Relaxed structures from a DFT study of one H2O molecule in amorphous Si2N2O

They can include metastable forms, forms that only their symmetry keeps from distorting, and reference structures, such as a clean host or a free molecule. Many lattices were held, and may come from another functional. Learned potentials proposed many of the starting structures, and made any amorphous part.

A cell of the film with one added H2O (2 H, 44 N, 23 O and 44 Si atoms), relaxed in r2SCAN+rVV10:
113
Lattice="11.0211 -0.1372 0.0608 -0.1372 10.9211 0.0347 0.0607 0.0347 10.7902" pbc="T T T"
H 6.949 8.551 0.089
N 10.393 7.363 0.243
Si 1.751 1.756 0.312
N 6.637 2.113 0.445
Si 2.339 8.034 0.413
Si 9.259 6.162 0.744
O 5.871 6.993 0.829
N 3.03 0.744 0.917
Si 5.658 3.51 0.906
N 9.776 4.45 0.936
N 3.115 6.552 0.954
Si 6.315 0.545 1.154
O 9.926 9.879 1.237
O 1.226 2.895 1.324
Si 10.702 8.485 1.473
N 1.407 8.785 1.584
Si 0.044 3.87 1.821
O 7.616 0.086 2.021
N 4.551 2.776 2.049
N 8.298 6.766 2.129
N 6.068 4.741 2.174
O 0.948 5.172 2.227
Si 6.596 6.396 2.184
O 5.172 0.175 2.252
Si 3.922 1.22 2.316
Si 2.421 5.854 2.417
O 0.763 0.708 2.838
N 10.572 7.879 3.04
N 10.254 2.831 3.14
Si 4.817 4.046 3.155
O 3.472 4.907 3.179
Si 1.244 8.386 3.253
O 6.047 7.175 3.534
Si 7.617 0.063 3.664
N 2.072 6.965 3.703
Si 9.283 7.002 3.662
Si 10.607 1.265 3.858
N 3.451 0.893 3.952
O 7.732 3.302 3.991
O 9.424 5.407 3.972
Si 1.797 0.451 4.12
Si 9.245 3.807 4.105
N 9.262 0.19 4.249
N 1.536 9.651 4.337
N 6.368 1.043 4.392
N 7.292 9.43 4.463
O 5.243 3.564 4.643
Si 6.024 8.305 4.725
Si 4.87 0.243 4.882
Si 6.589 2.667 4.934
N 4.663 9.396 4.935
N 0.751 1.437 5.119
Si 1.871 6.437 5.349
N 9.192 7.871 5.268
Si 8.78 9.597 5.289
O 9.732 3.518 5.608
O 2.653 5.073 5.752
N 0.218 6.28 5.919
Si 1.641 9.284 5.981
N 5.536 7.381 6.217
N 2.516 7.808 6.187
Si 4.142 8.364 6.243
Si 10.371 7.539 6.526
N 4.927 0.673 6.58
N 6.952 2.75 6.603
Si 10.388 4.687 6.561
O 2.365 10.614 6.56
Si 0.859 2.118 6.689
N 0.153 9.204 6.705
O 8.866 10.085 6.864
N 0.648 3.854 7.042
Si 2.346 4.119 7.058
N 2.536 2.379 7.159
N 8.844 5.113 7.336
Si 5.908 1.715 7.523
Si 7.508 4.03 7.647
Si 3.664 10.719 7.551
Si 10.289 10.251 7.707
N 10.857 1.042 7.778
Si 5.903 6.744 7.816
N 4.1 9.123 7.778
N 6.114 5.052 7.884
O 3.304 4.752 8.222
N 10.115 7.203 8.206
O 7.37 7.376 8.179
N 4.878 2.68 8.511
Si 8.661 6.424 8.496
O 6.849 0.912 8.579
Si 3.279 2.097 8.677
Si 4.823 4.349 8.78
N 3.459 0.434 9.024
N 4.649 6.94 9.134
Si 3.466 8.228 9.063
N 7.981 3.3 9.166
Si 10.54 1.739 9.344
N 10.399 9.604 9.307
Si 0 8.102 9.399
O 10.538 3.35 9.49
N 1.739 7.887 9.531
H 7.452 9.165 9.532
Si 7.604 1.757 9.757
O 2.48 2.731 9.924
N 9.102 0.986 10.045
N 8.59 5.735 10.041
Si 9.216 4.122 10.117
N 0.488 1.03 10.426
N 5.041 4.607 10.487
O 7.734 9.079 10.456
N 3.649 9.046 10.585
Si 3.856 10.717 10.586
Si 10.06 10.68 10.621
O 5.506 10.796 10.708
Si 4.697 6.284 10.807

A cell of the film with one added H2O (2 H, 44 N, 23 O and 44 Si atoms), relaxed in r2SCAN+rVV10:
113
Lattice="11.0211 -0.1372 0.0608 -0.1372 10.9211 0.0347 0.0607 0.0347 10.7902" pbc="T T T"
N 10.373 7.356 0.231
Si 1.756 1.778 0.348
N 6.705 2.065 0.411
Si 2.348 8.033 0.417
H 6.392 8.886 0.353
O 7 9.607 0.63
Si 9.258 6.14 0.743
O 5.865 6.998 0.834
Si 5.719 3.44 0.89
N 9.758 4.438 0.944
N 2.991 0.732 0.953
N 3.114 6.545 0.951
Si 6.402 0.381 1.075
H 7.715 9.257 1.195
O 9.838 9.828 1.198
O 1.217 2.913 1.349
Si 10.696 8.465 1.466
N 1.39 8.784 1.571
Si 0.024 3.875 1.837
N 4.628 2.703 2.042
O 7.696 0.387 2.143
N 8.289 6.795 2.113
O 5.229 0.048 2.189
N 6.072 4.729 2.168
O 0.914 5.197 2.217
Si 6.586 6.383 2.193
Si 4.006 1.138 2.292
Si 2.408 5.835 2.401
O 0.734 0.699 2.836
N 10.568 7.868 3.034
Si 4.81 4.01 3.12
O 3.436 4.834 3.117
N 10.243 2.839 3.156
Si 1.244 8.376 3.244
O 6.063 7.184 3.544
Si 7.62 0.153 3.734
N 2.083 6.956 3.688
Si 9.272 7.007 3.668
N 3.477 0.853 3.921
Si 10.609 1.277 3.88
O 7.709 3.296 4.007
O 9.377 5.409 3.969
Si 1.807 0.449 4.092
Si 9.219 3.805 4.113
N 9.271 0.224 4.327
N 1.526 9.645 4.318
N 6.327 1.06 4.444
N 7.298 9.462 4.453
O 5.21 3.587 4.634
Si 6.037 8.323 4.738
Si 4.855 0.238 4.915
Si 6.546 2.69 4.948
N 4.668 9.394 4.954
N 0.786 1.455 5.106
Si 1.875 6.438 5.339
N 9.187 7.881 5.267
Si 8.778 9.613 5.303
O 9.724 3.521 5.612
O 2.659 5.078 5.747
N 0.215 6.284 5.898
Si 1.64 9.28 5.96
N 5.555 7.395 6.243
N 2.52 7.807 6.174
Si 4.148 8.362 6.258
Si 10.372 7.541 6.52
O 2.365 10.616 6.513
N 4.897 0.672 6.61
N 6.918 2.771 6.608
Si 10.386 4.693 6.555
Si 0.872 2.125 6.682
N 0.16 9.203 6.705
O 8.865 10.067 6.887
N 0.647 3.864 7.04
Si 2.35 4.131 7.059
N 2.538 2.397 7.159
N 8.837 5.129 7.319
Si 5.903 1.707 7.532
Si 7.507 4.037 7.641
Si 3.617 10.722 7.559
Si 10.291 10.247 7.711
N 10.882 1.037 7.776
Si 5.915 6.751 7.845
N 4.074 9.129 7.789
N 6.115 5.054 7.902
O 3.315 4.75 8.226
N 10.126 7.195 8.201
O 7.374 7.384 8.24
O 6.9 0.914 8.534
N 4.868 2.653 8.535
Si 8.666 6.421 8.493
Si 3.252 2.1 8.685
Si 4.83 4.326 8.791
N 3.308 0.425 9.006
N 8.014 3.295 9.137
Si 3.478 8.231 9.081
N 4.653 6.942 9.155
Si 10.558 1.737 9.339
N 10.399 9.592 9.316
Si 0.012 8.091 9.393
O 10.558 3.346 9.508
N 1.748 7.887 9.541
Si 7.631 1.754 9.729
N 9.125 0.963 10.02
O 2.482 2.746 9.951
N 8.597 5.724 10.036
Si 9.22 4.111 10.114
N 0.505 1.038 10.445
O 5.482 0.102 10.549
N 5.061 4.582 10.499
N 3.66 9.058 10.604
Si 10.102 10.693 10.614
Si 3.761 10.752 10.563
Si 4.699 6.254 10.813

A cell of the film with one added H2O (2 H, 44 N, 23 O and 44 Si atoms), relaxed in r2SCAN+rVV10:
113
Lattice="11.0211 -0.1372 0.0608 -0.1372 10.9211 0.0347 0.0607 0.0347 10.7902" pbc="T T T"
N 10.369 7.372 0.245
Si 1.742 1.739 0.303
N 6.625 2.125 0.445
Si 2.349 8.079 0.431
Si 9.269 6.136 0.75
O 5.877 6.992 0.83
N 3.049 0.763 0.898
Si 5.652 3.527 0.905
N 9.75 4.421 0.952
N 3.117 6.59 0.963
Si 6.314 0.566 1.164
O 9.85 9.848 1.224
O 1.216 2.889 1.299
Si 10.683 8.48 1.479
N 1.386 8.816 1.585
Si 0.043 3.87 1.814
O 7.615 0.09 2.016
N 4.541 2.794 2.049
N 8.308 6.758 2.131
O 5.165 0.193 2.249
N 6.076 4.745 2.172
O 0.952 5.157 2.249
Si 6.602 6.406 2.177
Si 3.918 1.24 2.315
Si 2.416 5.865 2.413
O 0.768 0.702 2.832
N 10.568 7.882 3.046
N 10.265 2.825 3.142
Si 4.822 4.063 3.153
O 3.484 4.935 3.174
Si 1.236 8.396 3.255
O 6.057 7.171 3.539
Si 7.621 0.063 3.661
N 2.065 6.976 3.699
Si 9.282 6.993 3.663
N 3.449 0.895 3.948
Si 10.61 1.261 3.854
O 7.739 3.3 3.984
O 9.437 5.4 3.973
Si 1.798 0.448 4.12
Si 9.254 3.801 4.104
N 9.267 0.184 4.24
N 1.536 9.652 4.346
N 6.372 1.045 4.386
N 7.295 9.429 4.453
O 5.246 3.57 4.639
Si 6.03 8.305 4.726
Si 4.873 0.244 4.875
Si 6.592 2.673 4.928
N 4.666 9.398 4.935
N 0.749 1.428 5.116
Si 1.869 6.439 5.344
N 9.191 7.862 5.268
Si 8.781 9.588 5.279
O 9.729 3.513 5.612
O 2.647 5.067 5.73
N 0.221 6.271 5.923
Si 1.643 9.281 5.989
N 5.552 7.394 6.229
N 2.523 7.804 6.189
Si 4.15 8.365 6.247
Si 10.37 7.528 6.527
N 4.925 0.685 6.569
N 6.948 2.761 6.599
Si 10.39 4.678 6.569
O 2.362 10.613 6.57
Si 0.855 2.103 6.687
N 0.155 9.192 6.712
O 8.861 10.08 6.849
N 0.648 3.834 7.038
Si 2.345 4.109 7.031
N 2.539 2.369 7.143
N 8.846 5.109 7.34
Si 5.904 1.728 7.515
Si 3.671 10.727 7.545
Si 7.506 4.034 7.651
Si 10.271 10.227 7.704
N 10.858 1.012 7.774
Si 5.92 6.766 7.836
N 4.107 9.134 7.777
N 6.119 5.067 7.889
O 3.304 4.751 8.196
N 10.117 7.198 8.204
O 7.382 7.383 8.223
N 4.875 2.697 8.506
Si 8.667 6.416 8.503
O 6.834 0.923 8.571
Si 3.283 2.102 8.659
Si 4.824 4.366 8.774
N 3.485 0.446 9.023
N 4.639 6.947 9.138
Si 3.486 8.257 9.075
N 7.969 3.299 9.17
Si 10.511 1.688 9.333
N 10.35 9.582 9.314
Si -0.011 8.093 9.403
O 10.492 3.279 9.483
N 1.748 7.94 9.541
H 1.696 5.987 9.678
Si 7.589 1.756 9.755
H 1.487 4.449 9.807
O 2.435 2.727 9.891
O 1.042 5.306 9.895
N 9.072 0.943 10.047
N 8.6 5.723 10.044
Si 9.22 4.112 10.119
N 0.48 0.999 10.426
N 5.017 4.619 10.487
N 3.666 9.07 10.597
Si 3.898 10.734 10.582
Si 10.058 10.667 10.625
O 5.556 10.779 10.713
Si 4.704 6.306 10.816

A cell of the film with one added H2O (2 H, 44 N, 23 O and 44 Si atoms), relaxed in r2SCAN+rVV10:
113
Lattice="11.0211 -0.1372 0.0608 -0.1372 10.9211 0.0347 0.0607 0.0347 10.7902" pbc="T T T"
N 10.447 7.345 0.21
Si 1.832 1.792 0.33
Si 2.423 8.05 0.41
N 6.678 2.147 0.456
Si 9.335 6.095 0.695
N 3.087 0.75 0.923
Si 5.684 3.532 0.924
N 9.864 4.409 0.871
O 5.888 7.01 0.871
N 3.158 6.558 0.951
Si 6.345 0.61 1.222
O 10.022 9.844 1.21
O 1.3 2.902 1.372
Si 10.837 8.43 1.441
N 1.505 8.814 1.58
Si 0.094 3.882 1.819
H 8.093 8.393 1.933
N 8.338 6.589 2.014
O 7.635 0.206 2.14
N 4.59 2.77 2.066
N 6.052 4.754 2.207
O 0.962 5.214 2.208
Si 6.635 6.375 2.187
O 5.191 0.173 2.287
Si 3.945 1.224 2.34
Si 2.445 5.868 2.407
H 8.922 9.57 2.558
O 8.356 8.803 2.785
O 0.714 0.742 2.861
N 10.693 7.799 2.989
N 10.261 2.914 3.149
Si 4.806 4.053 3.17
O 3.434 4.862 3.165
Si 1.314 8.391 3.254
Si 9.245 7.164 3.594
O 6.261 7.266 3.562
N 2.168 6.987 3.704
Si 7.58 0.174 3.809
Si 10.6 1.354 3.902
N 3.438 0.92 3.962
O 7.736 3.377 4.01
O 9.342 5.547 4.035
Si 1.78 0.479 4.117
Si 9.24 3.932 4.095
N 9.25 0.279 4.323
N 1.542 9.675 4.336
N 6.303 1.166 4.392
O 5.232 3.657 4.682
Si 6.066 8.374 4.788
N 7.198 9.649 4.802
Si 4.857 0.275 4.903
N 4.634 9.412 4.92
Si 6.58 2.762 4.952
N 0.773 1.485 5.132
N 9.246 8.007 5.242
Si 1.912 6.467 5.345
Si 8.772 9.703 5.412
O 9.777 3.575 5.572
O 2.703 5.114 5.763
N 0.25 6.326 5.889
Si 1.681 9.32 5.982
N 5.565 7.414 6.237
N 2.537 7.835 6.194
Si 4.16 8.382 6.243
Si 10.431 4.732 6.531
Si 10.409 7.597 6.489
N 4.959 0.696 6.597
N 6.983 2.782 6.609
O 2.406 10.647 6.57
Si 0.909 2.159 6.701
N 0.206 9.246 6.724
N 0.691 3.896 7.019
O 8.923 10.152 6.975
Si 2.392 4.157 7.065
N 2.579 2.415 7.182
N 8.885 5.137 7.311
Si 5.952 1.737 7.53
Si 7.555 4.054 7.647
Si 3.705 10.739 7.569
Si 10.37 10.277 7.746
N 10.94 1.059 7.8
Si 5.961 6.783 7.837
N 4.132 9.142 7.778
N 6.171 5.085 7.896
O 3.35 4.783 8.232
N 10.166 7.235 8.175
O 7.429 7.408 8.205
N 4.931 2.715 8.515
Si 8.719 6.442 8.464
O 6.885 0.931 8.591
Si 3.34 2.127 8.691
Si 4.873 4.384 8.785
N 3.535 0.463 9.046
N 8.046 3.29 9.148
N 4.702 6.954 9.144
Si 3.53 8.243 9.064
Si 10.599 1.755 9.344
N 10.472 9.612 9.34
O 10.612 3.359 9.431
Si 0.071 8.099 9.375
N 1.807 7.901 9.532
Si 7.651 1.762 9.768
O 2.553 2.767 9.947
N 8.675 5.719 9.988
N 9.163 0.984 10.071
Si 9.289 4.112 10.064
N 0.563 1.076 10.44
N 5.089 4.628 10.496
N 3.722 9.064 10.58
Si 3.948 10.73 10.601
Si 10.182 10.713 10.627
Si 4.748 6.304 10.819
O 5.609 10.796 10.766

A cell of the film with one added H2O (2 H, 44 N, 23 O and 44 Si atoms), relaxed in r2SCAN+rVV10:
113
Lattice="11.0211 -0.1372 0.0608 -0.1372 10.9211 0.0347 0.0607 0.0347 10.7902" pbc="T T T"
N 10.475 7.253 0.233
Si 1.657 1.66 0.328
Si 2.288 8.005 0.377
N 6.584 2.115 0.453
Si 9.286 6.129 0.743
O 9.197 9.336 0.739
O 5.848 6.986 0.848
N 3.002 0.717 0.937
Si 5.618 3.521 0.919
N 3.094 6.544 0.932
N 9.739 4.41 0.967
Si 6.289 0.563 1.19
O 1.149 2.867 1.269
Si 10.539 8.534 1.441
N 1.332 8.76 1.509
Si 0.03 3.87 1.821
O 7.615 0.146 2.052
N 4.496 2.791 2.062
N 8.297 6.717 2.117
N 6.056 4.731 2.189
O 0.96 5.142 2.222
Si 6.597 6.392 2.176
O 10.617 10.163 2.206
H 0.511 0.012 2.344
O 5.158 0.208 2.297
Si 3.886 1.23 2.346
Si 2.412 5.867 2.397
H 9.845 10.419 2.766
O 0.986 1.033 3.023
N 10.54 7.784 2.99
N 10.274 2.892 3.204
Si 4.796 4.06 3.166
O 3.473 4.954 3.196
Si 1.188 8.392 3.183
O 6.102 7.183 3.55
Si 7.637 0.115 3.694
N 2.043 6.986 3.667
Si 9.252 6.983 3.651
N 3.504 0.923 4.024
Si 10.675 1.427 4.025
O 7.725 3.296 4.022
O 9.343 5.417 4.064
N 9.333 0.23 4.22
Si 9.222 3.828 4.154
Si 1.887 0.503 4.343
N 1.486 9.685 4.288
N 6.394 1.059 4.432
N 7.335 9.468 4.46
O 5.224 3.573 4.654
Si 6.072 8.318 4.734
Si 4.909 0.243 4.901
N 4.704 9.401 4.934
Si 6.568 2.688 4.962
N 0.751 1.458 5.287
Si 1.862 6.422 5.306
N 9.197 7.877 5.267
Si 8.816 9.594 5.295
O 9.748 3.487 5.641
O 2.625 5.053 5.745
N 0.216 6.255 5.894
Si 1.648 9.244 5.919
N 2.54 7.79 6.126
N 5.579 7.403 6.235
Si 4.163 8.354 6.226
Si 10.382 7.513 6.514
O 2.381 10.613 6.457
N 4.909 0.683 6.587
N 6.915 2.759 6.63
Si 10.38 4.684 6.593
N 0.182 9.171 6.679
Si 0.843 2.151 6.839
O 8.922 10.139 6.836
N 0.63 3.88 7.142
Si 2.333 4.139 7.083
N 2.534 2.398 7.186
N 8.822 5.091 7.337
Si 5.857 1.735 7.54
Si 3.646 10.715 7.535
Si 7.484 4.028 7.673
Si 10.343 10.224 7.694
Si 5.928 6.764 7.846
N 4.055 9.116 7.752
N 10.893 1.01 7.888
N 6.103 5.062 7.902
O 3.28 4.779 8.245
N 10.139 7.136 8.183
O 7.396 7.376 8.226
N 4.838 2.7 8.544
Si 8.67 6.397 8.503
O 6.761 0.904 8.591
Si 3.253 2.083 8.702
Si 4.8 4.376 8.795
N 3.459 0.416 9.021
N 4.655 6.946 9.133
Si 3.459 8.215 9.051
N 7.949 3.277 9.183
N 10.423 9.529 9.244
Si 0.019 8.021 9.391
Si 10.477 1.637 9.454
N 1.754 7.836 9.478
O 10.491 3.244 9.576
Si 7.531 1.739 9.756
O 2.328 2.622 9.9
N 8.989 0.886 10.006
N 8.598 5.699 10.043
Si 9.185 4.081 10.149
N 5.011 4.617 10.5
Si 9.852 10.503 10.55
N 0.333 0.877 10.587
N 3.61 9.031 10.572
Si 3.852 10.688 10.598
Si 4.688 6.303 10.815
O 5.51 10.752 10.763

A cell of the film with one added H2O (2 H, 44 N, 23 O and 44 Si atoms), relaxed in r2SCAN+rVV10:
113
Lattice="11.2643 -0.0167 0.0338 -0.0167 10.9049 0.0564 0.0338 0.0564 10.6655" pbc="T T T"
N 0.906 2.759 0.238
Si 6.085 7.494 0.164
N 2.369 8.027 0.315
Si 0.93 8.958 0.333
H 8.442 1.781 0.418
Si 8.784 5.946 0.433
Si 0.399 1.096 0.56
O 1.658 5.367 0.559
N 7.092 6.253 0.821
N 3.454 3.295 0.981
N 6.483 10.703 1.004
Si 1.827 3.857 1.147
Si 4.987 9.822 1.108
N 1.24 10.521 1.1
Si 6.521 4.715 1.196
Si 1.844 6.789 1.349
O 5.322 8.238 1.415
O 5.692 2.296 1.636
N 0.326 7.697 1.601
O 10.583 1.096 1.802
N 9.638 5.671 1.897
O 7.675 3.942 1.986
Si 6.659 1.041 2.101
O 5.128 4.858 2.132
O 8.201 1.548 2.23
N 3.983 10.612 2.208
Si 4.476 3.119 2.288
Si 2.307 10.422 2.499
O 1.39 3.969 2.736
N 2.865 6.464 2.728
Si 10.469 6.946 2.741
Si 9.445 0.7 2.867
Si 8.806 4.573 2.946
O 8.796 10.11 2.892
Si 4.421 5.984 3.289
O 2.139 9.003 3.327
O 9.142 7.681 3.374
N 10.05 3.62 3.518
O 2.367 0.676 3.58
N 6.013 0.745 3.573
Si 4.144 0.69 3.681
N 4.118 2.528 3.784
Si 0.297 4.413 3.877
Si 2.966 7.76 3.923
N 4.701 7.51 4.005
Si 8.435 8.982 4.019
N 0.063 6.177 4.126
O 7.86 5.116 4.157
N 9.896 1.003 4.504
N 4.937 4.987 4.553
N 6.806 9.152 4.653
Si 10.158 2.633 4.908
Si 6.253 10.782 5.013
Si 4.691 3.398 5.119
Si 6.568 5.066 5.14
Si 5.754 7.96 5.306
N 4.492 10.823 5.261
N 0.377 3.441 5.354
N 9.3 9.392 5.374
N 2.364 7.288 5.454
Si 0.73 6.822 5.682
N 6.324 3.409 5.759
Si 9.186 0.113 5.867
N 6.735 6.625 5.913
N 7.461 0.661 6.04
N 9.046 2.833 6.143
O 3.634 3.217 6.316
Si 7.439 2.346 6.506
N 4.616 8.494 6.538
Si 3.767 10.077 6.59
O 0.873 5.571 6.724
N 0.12 8.086 6.731
Si 9.844 8.812 6.844
O 2.122 9.96 6.785
Si 3.398 7.29 6.861
Si 0.631 3.993 6.962
O 8.89 5.346 7.101
N 3.892 5.746 7.323
Si 7.734 6.511 7.323
N 10.063 10.526 7.364
Si 9.181 3.79 7.538
O 4.208 0.15 7.741
Si 3.307 4.083 7.65
N 8.629 7.946 7.773
Si 1.303 8.896 7.8
N 1.8 3.381 8.072
N 7.742 3.038 8.199
N 10.692 3.593 8.2
N 2.652 7.963 8.285
N 6.686 5.701 8.462
Si 4.952 5.715 8.702
O 6.539 0.119 8.922
N 4.305 4.113 8.984
Si 10.485 10.605 9.024
Si 4.927 0.159 9.156
Si 0.553 2.756 9.186
Si 7.254 4.291 9.275
N 0.46 9.373 9.286
H 8.055 1.971 9.469
Si 8.635 8.374 9.464
N 11.206 1.124 9.575
Si 3.559 8.219 9.749
O 4.546 1.567 9.873
N 4.765 6.971 9.858
N 9.13 9.979 9.871
O 8.669 4.696 10.074
N 7.105 8.663 10.075
N 4.331 9.755 10.148
Si 7.464 10.468 10.229
O 8.21 1.375 10.264
Si 4.61 3.111 10.284
O 9.463 7.215 10.27
N 6.164 3.88 10.502

A cell of the film with one added H2O (2 H, 44 N, 23 O and 44 Si atoms), relaxed in r2SCAN+rVV10:
113
Lattice="11.2643 -0.0167 0.0338 -0.0167 10.9049 0.0564 0.0338 0.0564 10.6655" pbc="T T T"
Si 6.038 7.436 0.095
N 0.908 2.741 0.238
N 2.392 8.041 0.295
Si 0.926 8.94 0.326
Si 8.808 5.952 0.444
O 1.694 5.349 0.544
Si 0.363 1.088 0.573
N 7.085 6.254 0.823
N 3.476 3.299 0.967
N 6.474 10.7 0.972
Si 1.846 3.834 1.134
Si 4.943 9.845 1.06
N 1.229 10.507 1.076
Si 6.534 4.69 1.214
Si 1.888 6.778 1.316
O 5.315 8.243 1.361
O 5.697 2.286 1.635
N 0.38 7.657 1.569
O 10.598 1.054 1.849
O 7.682 3.968 2.043
N 9.585 5.761 1.961
Si 6.678 1.035 2.098
O 5.139 4.864 2.139
O 8.202 1.539 2.197
H 7.601 7.225 2.237
N 3.964 10.602 2.184
Si 4.486 3.121 2.283
Si 2.285 10.424 2.481
O 1.43 3.924 2.723
N 2.894 6.481 2.708
H 6.408 8.168 2.674
Si 10.597 6.94 2.783
Si 9.406 0.667 2.865
O 7.316 7.863 2.935
O 8.723 10.094 2.891
Si 8.822 4.595 2.996
Si 4.426 5.995 3.307
O 2.129 9.015 3.33
O 2.355 0.702 3.533
N 10.075 3.623 3.51
N 5.992 0.714 3.556
O 9.583 7.827 3.615
Si 4.131 0.701 3.666
N 4.124 2.542 3.779
Si 0.35 4.356 3.878
Si 2.965 7.773 3.919
N 4.707 7.536 4.019
Si 8.363 8.899 3.978
N 0.178 6.098 4.105
O 7.883 5.147 4.211
N 9.842 0.996 4.507
N 4.937 5.006 4.563
N 6.749 9.229 4.824
Si 10.15 2.617 4.9
Si 4.692 3.411 5.12
Si 6.211 10.828 5.061
Si 6.564 5.093 5.17
N 4.433 10.869 5.263
N 0.396 3.389 5.353
N 2.361 7.289 5.445
Si 5.73 8.005 5.374
N 9.161 9.41 5.396
Si 0.736 6.793 5.666
N 6.312 3.442 5.779
Si 9.106 0.117 5.869
N 6.713 6.647 5.958
N 7.412 0.727 6.073
N 9.04 2.877 6.119
O 3.614 3.225 6.298
Si 7.439 2.395 6.535
N 4.557 8.513 6.574
Si 3.724 10.105 6.588
O 0.891 5.549 6.717
N 0.096 8.078 6.686
Si 9.822 8.826 6.798
O 2.088 9.986 6.829
Si 3.364 7.285 6.863
Si 0.642 3.967 6.953
O 8.914 5.373 7.112
N 3.884 5.743 7.319
Si 7.745 6.514 7.346
N 10.039 10.529 7.356
Si 9.188 3.802 7.529
Si 3.304 4.07 7.648
O 4.222 0.188 7.718
N 8.654 7.946 7.789
Si 1.246 8.89 7.789
N 1.806 3.363 8.083
N 7.76 3.063 8.185
N 10.699 3.595 8.191
N 2.587 7.938 8.278
N 6.71 5.703 8.503
Si 4.97 5.69 8.668
O 6.553 0.18 8.968
N 4.341 4.088 8.955
Si 10.434 10.626 9.015
Si 4.918 0.193 9.136
Si 0.537 2.751 9.19
Si 7.295 4.255 9.29
N 0.389 9.357 9.286
Si 8.666 8.382 9.45
N 11.146 1.133 9.592
Si 3.534 8.216 9.7
N 4.727 6.949 9.822
O 4.526 1.565 9.89
N 9.045 10.048 9.883
N 7.086 8.584 10.016
O 8.696 4.716 10.1
N 4.343 9.749 10.092
Si 7.344 10.288 10.203
Si 4.629 3.115 10.28
O 9.469 7.263 10.323
N 6.186 3.873 10.513

A cell of the film with one added H2O (2 H, 44 N, 23 O and 44 Si atoms), relaxed in r2SCAN+rVV10:
113
Lattice="11.2643 -0.0167 0.0338 -0.0167 10.9049 0.0564 0.0338 0.0564 10.6655" pbc="T T T"
N 0.903 2.769 0.225
Si 6.055 7.44 0.178
N 2.365 8.048 0.329
Si 8.779 5.942 0.447
Si 0.918 8.971 0.353
Si 0.38 1.119 0.561
O 1.655 5.389 0.551
N 7.084 6.241 0.845
N 3.441 3.308 0.981
N 6.478 10.701 0.975
Si 1.814 3.874 1.135
Si 4.962 9.825 1.103
N 1.238 10.538 1.1
Si 6.517 4.697 1.214
Si 1.838 6.8 1.356
O 5.325 8.247 1.41
O 5.65 2.268 1.625
N 0.318 7.712 1.602
O 10.61 1.104 1.83
N 9.628 5.678 1.909
Si 6.676 1.05 2.07
O 8.202 1.552 2.143
O 7.633 3.945 2.062
O 5.109 4.856 2.132
N 3.97 10.619 2.204
Si 4.459 3.119 2.289
Si 2.294 10.434 2.506
O 1.378 4.003 2.722
N 2.867 6.478 2.731
Si 10.453 6.966 2.741
Si 9.418 0.728 2.837
O 8.769 10.13 2.883
Si 8.801 4.578 2.97
Si 4.42 5.983 3.299
O 2.137 9.016 3.339
O 9.123 7.703 3.353
N 6.027 0.723 3.546
N 10.051 3.627 3.514
O 2.374 0.68 3.601
Si 4.17 0.687 3.675
N 4.127 2.522 3.791
Si 0.278 4.46 3.857
Si 2.969 7.769 3.929
N 4.704 7.512 4.017
Si 8.434 9.003 4.014
N 0.055 6.22 4.117
O 7.889 5.148 4.197
N 9.864 1.023 4.472
N 4.948 4.987 4.556
N 6.811 9.149 4.668
Si 10.189 2.636 4.912
Si 6.272 10.786 5.007
Si 4.705 3.398 5.126
Si 6.58 5.064 5.154
N 0.373 3.542 5.332
Si 5.764 7.953 5.32
N 4.502 10.815 5.255
N 9.316 9.407 5.361
H 1.433 1.562 5.521
N 2.366 7.298 5.46
Si 0.726 6.836 5.681
N 6.336 3.404 5.757
Si 9.195 0.137 5.855
N 6.727 6.62 5.943
N 7.46 0.663 6.043
N 9.068 2.822 6.142
O 0.883 1.26 6.262
O 3.634 3.217 6.314
H 1.2 0.353 6.421
Si 7.456 2.349 6.527
N 4.622 8.482 6.559
Si 3.804 10.057 6.595
O 0.876 5.607 6.74
N 0.113 8.1 6.735
Si 9.832 8.822 6.838
O 2.15 9.912 6.823
Si 3.394 7.277 6.871
Si 0.636 4.02 6.964
O 8.903 5.346 7.099
N 3.91 5.743 7.327
Si 7.74 6.488 7.343
N 10.021 10.512 7.381
Si 9.184 3.779 7.539
O 4.237 0.155 7.73
Si 3.315 4.084 7.657
N 8.637 7.942 7.778
Si 1.277 8.856 7.839
N 1.805 3.44 8.098
N 7.75 3.037 8.182
N 10.698 3.62 8.199
N 2.635 7.931 8.305
N 6.707 5.683 8.498
Si 4.976 5.694 8.703
O 6.544 0.177 8.98
N 4.337 4.094 8.974
Si 10.436 10.63 9.032
Si 4.909 0.182 9.166
Si 0.545 2.769 9.172
Si 7.281 4.232 9.293
N 0.408 9.369 9.306
Si 8.648 8.368 9.456
N 11.161 1.14 9.585
Si 3.549 8.201 9.757
O 4.493 1.565 9.888
N 4.742 6.94 9.876
N 9.046 10.036 9.889
N 7.075 8.577 10.028
O 8.676 4.697 10.101
N 4.336 9.747 10.133
Si 7.34 10.278 10.21
Si 4.61 3.112 10.295
O 9.454 7.239 10.305
N 6.174 3.855 10.522
